Relaxed surfaces of AgCuGa2O4 (P-6m2)

Miller indices refer to the conventional cell with roughly a = 3.0 Å, c = 11.9 Å. A slab's termination, or an adsorbate's site, needn't be the most stable one. Unless it was free, the lattice is the bulk crystal's, which may come from another functional.

A (10-10) slab (4 Ag, 4 Cu, 8 Ga and 16 O atoms), relaxed in r2SCAN with the first 10 atoms held:
32
Lattice="2.9755 0 0 0 11.9235 0 0 0 23.8486" pbc="T T F"
Ga 1.488 3.106 10.636
Ga 1.488 8.818 10.636
Ag 0 0 11.495
O 0 2.103 11.495
O 0 9.821 11.495
O 1.488 4.113 12.354
Cu 1.488 5.962 12.354
O 1.488 7.811 12.354
Ga 0 3.106 13.213
Ga 0 8.818 13.213
O 1.488 4.109 7.222
O 1.488 7.814 7.222
Cu 1.488 5.962 7.276
Ga 0 3.32 8.083
Ga 0 8.603 8.083
O 1.488 2.13 8.831
O 1.488 9.794 8.831
Ag 1.488 0 8.896
O 0 4.125 9.843
O 0 7.799 9.843
Cu 0 5.962 9.866
O 1.488 2.091 14.017
O 1.488 9.833 14.017
Ag 1.488 0 14.06
Cu 0 5.962 14.884
O 0 4.1 15.002
O 0 7.823 15.002
Ga 1.488 2.907 15.769
Ga 1.488 9.016 15.769
O 0 2.122 16.631
O 0 9.801 16.631
Ag 0 0 16.691

A (11-20) slab (7 Ag, 7 Cu, 14 Ga and 28 O atoms), relaxed in r2SCAN:
56
Lattice="5.1538 0 0 0 11.9235 0 0 0 23.3266" pbc="T T F"
O 2.387 2.143 7.14
O 2.387 9.781 7.14
Ag 2.386 0 7.187
O 4.498 4.107 7.166
O 4.498 7.817 7.166
Cu 4.569 5.962 7.301
Ga 0.866 3.118 7.399
Ga 0.866 8.806 7.399
Ga 3.436 3.108 8.563
Ga 3.436 8.816 8.563
Ag 5.065 0 8.692
O 5.087 2.072 8.705
O 1.781 4.136 8.738
O 1.781 7.788 8.738
O 5.087 9.852 8.705
Cu 1.75 5.962 8.817
Ag 2.53 0 10.166
O 2.558 2.107 10.157
Ga 0.856 3.096 10.213
O 4.311 4.102 10.158
Cu 4.323 5.962 10.157
O 4.311 7.821 10.158
Ga 0.856 8.827 10.213
O 2.558 9.816 10.157
Ag 5.119 0 11.663
O 5.139 2.095 11.663
Ga 3.432 3.106 11.663
O 1.723 4.115 11.663
Cu 1.72 5.962 11.663
O 1.723 7.809 11.663
Ga 3.432 8.818 11.663
O 5.139 9.828 11.663
Ga 0.856 3.096 13.114
Ga 0.856 8.827 13.114
Ag 2.53 0 13.16
O 2.558 2.107 13.169
O 4.311 4.102 13.168
Cu 4.323 5.962 13.17
O 4.311 7.821 13.168
O 2.558 9.816 13.169
Cu 1.75 5.962 14.51
Ag 5.065 0 14.635
O 5.087 2.072 14.622
O 1.781 4.136 14.589
O 1.781 7.788 14.589
O 5.087 9.852 14.622
Ga 3.436 3.108 14.764
Ga 3.436 8.816 14.764
Ga 0.866 3.118 15.927
Ga 0.866 8.806 15.927
Cu 4.569 5.962 16.026
Ag 2.386 0 16.14
O 2.387 2.143 16.187
O 4.498 4.107 16.161
O 4.498 7.817 16.161
O 2.387 9.781 16.187

A (20-21) slab (8 Ag, 8 Cu, 16 Ga and 32 O atoms), relaxed in r2SCAN with the first 28 atoms held:
64
Lattice="2.9755 0 0 1.4878 23.9857 0 0 0 25.6882" pbc="T T F"
O 1.488 21.342 10.802
O 2.976 15.574 11.043
Ag 1.488 23.432 11.028
Ga 1.488 8.305 11.121
Cu 2.976 17.413 11.242
O 2.976 1.537 11.254
O 2.976 19.251 11.44
Ga 1.488 14.481 11.789
O 2.976 9.21 12.083
O 1.488 3.443 12.324
Ag 2.976 11.301 12.309
Ga 1.488 20.16 12.402
Cu 1.488 5.281 12.523
O 2.976 13.391 12.535
O 1.488 7.12 12.721
Ga 2.976 2.35 13.07
O 2.976 21.065 13.364
O 1.488 15.297 13.605
Ag 2.976 23.155 13.59
Ga 2.976 8.028 13.683
O 1.488 1.26 13.816
Cu 1.488 17.136 13.804
O 1.488 18.974 14.002
Ga 2.976 14.204 14.351
O 1.488 8.933 14.645
O 2.976 3.166 14.886
Ag 1.488 11.024 14.871
Ga 2.976 19.883 14.964
O 1.488 4.076 7.226
Cu 1.488 5.896 7.448
O 1.488 7.735 7.604
Ga 2.976 3.178 8.006
O 1.488 15.89 8.48
O 1.488 1.941 8.595
Ga 2.976 8.408 8.562
Ag 2.976 23.685 8.606
Cu 1.488 17.735 8.747
O 1.488 19.591 8.888
Ga 2.976 14.978 9.228
O 1.488 9.49 9.444
Ag 1.488 11.6 9.714
O 1.488 13.716 9.846
Ga 2.976 20.299 9.833
O 2.976 3.753 9.858
Cu 2.976 5.562 10.089
O 2.976 7.393 10.213
Ga 1.488 2.605 10.496
Cu 2.976 5.01 15.005
O 1.488 13.103 15.023
O 2.976 6.832 15.353
Ga 1.488 1.908 15.614
O 1.488 20.841 15.875
O 2.976 14.977 16.226
Cu 2.976 16.846 16.218
Ag 1.488 22.94 16.221
Ga 1.488 7.918 16.275
O 2.976 1.086 16.41
O 2.976 18.633 16.47
Ga 1.488 13.705 16.864
O 2.976 8.595 17.22
Ag 2.976 10.703 17.486
O 2.976 12.823 17.616
Ga 1.488 19.81 17.577
O 2.976 20.253 18.485

A (21-30) slab (11 Ag, 11 Cu, 22 Ga and 44 O atoms), relaxed in r2SCAN with the first 34 atoms held:
88
Lattice="7.8726 0 0 0 11.9235 0 0 0 24.7891" pbc="T T F"
Ga 2.812 3.106 10.447
Ga 2.812 8.818 10.447
Ag 4.499 0 10.771
O 4.499 2.103 10.771
O 4.499 9.821 10.771
O 6.186 4.113 11.096
Cu 6.186 5.962 11.096
O 6.186 7.811 11.096
Ga 0 3.106 11.421
Ga 0 8.818 11.421
Ag 1.687 0 11.745
O 1.687 2.103 11.745
O 1.687 9.821 11.745
O 3.374 4.113 12.07
Cu 3.374 5.962 12.07
O 3.374 7.811 12.07
Ga 5.061 3.106 12.395
Ga 5.061 8.818 12.395
Ag 6.748 0 12.719
O 6.748 2.103 12.719
O 6.748 9.821 12.719
O 0.562 4.113 13.044
Cu 0.562 5.962 13.044
O 0.562 7.811 13.044
Ga 2.249 3.106 13.369
Ga 2.249 8.818 13.369
Ag 3.936 0 13.693
O 3.936 2.103 13.693
O 3.936 9.821 13.693
O 5.623 4.113 14.018
Cu 5.623 5.962 14.018
O 5.623 7.811 14.018
Ga 7.31 3.106 14.342
Ga 7.31 8.818 14.342
O 1.831 4.085 7.184
O 1.831 7.838 7.184
Cu 1.854 5.962 7.3
Ga 3.305 3.1 7.714
Ga 3.305 8.823 7.714
Ag 4.828 0 7.798
O 4.836 2.12 7.752
O 4.836 9.803 7.752
O 6.814 4.134 8.182
O 6.814 7.789 8.182
Cu 6.854 5.962 8.278
Ga 0.576 3.354 8.523
Ga 0.576 8.569 8.523
O 2.102 2.105 8.81
O 2.102 9.819 8.81
Ag 2.142 0 8.872
O 3.956 4.127 9.19
O 3.956 7.796 9.19
Ga 5.662 3.088 9.347
Cu 3.932 5.962 9.265
Ga 5.662 8.836 9.347
Ag 7.268 0 9.735
O 7.315 2.11 9.716
O 7.315 9.814 9.716
O 1.163 4.133 10.179
Cu 1.169 5.962 10.225
O 1.163 7.791 10.179
Ag 1.106 0 14.626
O 1.091 2.077 14.623
O 1.091 9.847 14.623
Cu 2.796 5.962 15.001
O 2.809 4.107 15.068
O 2.809 7.816 15.068
Ga 4.467 3.119 15.441
Ga 4.467 8.805 15.441
Ag 6.159 0 15.628
O 6.172 2.088 15.624
O 6.172 9.835 15.624
Cu 0.119 5.962 15.793
O 0.149 4.123 15.938
O 0.149 7.801 15.938
Ga 1.685 2.872 16.271
Ga 1.685 9.051 16.271
Ag 3.318 0 16.625
O 3.317 2.08 16.616
O 3.317 9.843 16.616
Cu 5.4 5.962 16.903
O 5.299 4.118 17.021
O 5.299 7.806 17.021
Ga 6.839 3.145 17.074
Ga 6.839 8.778 17.074
Ag 0.47 0 17.589
O 0.441 2.186 17.626
O 0.441 9.737 17.626
